Relaxed structures from a DFT study of the gas-phase protolysis Zn(CH3)2 + HCOOH → Zn(HCOO)(CH3) + CH4

They can include metastable forms and fragments. Learned potentials proposed many of the starting structures.

A free molecule (2 C, 4 H, 2 O and 1 Zn atoms, singlet), relaxed in ωB97X-D3(BJ):
9
pbc="F F F"
Zn -0.032 -0.02 0.03
C -1.278 -0.679 1.361
H -2.317 -0.563 1.017
H -1.167 -0.117 2.302
H -1.099 -1.743 1.576
O 0.378 1.363 -1.448
C 1.496 0.793 -1.596
H 2.209 1.173 -2.353
O 1.809 -0.206 -0.889
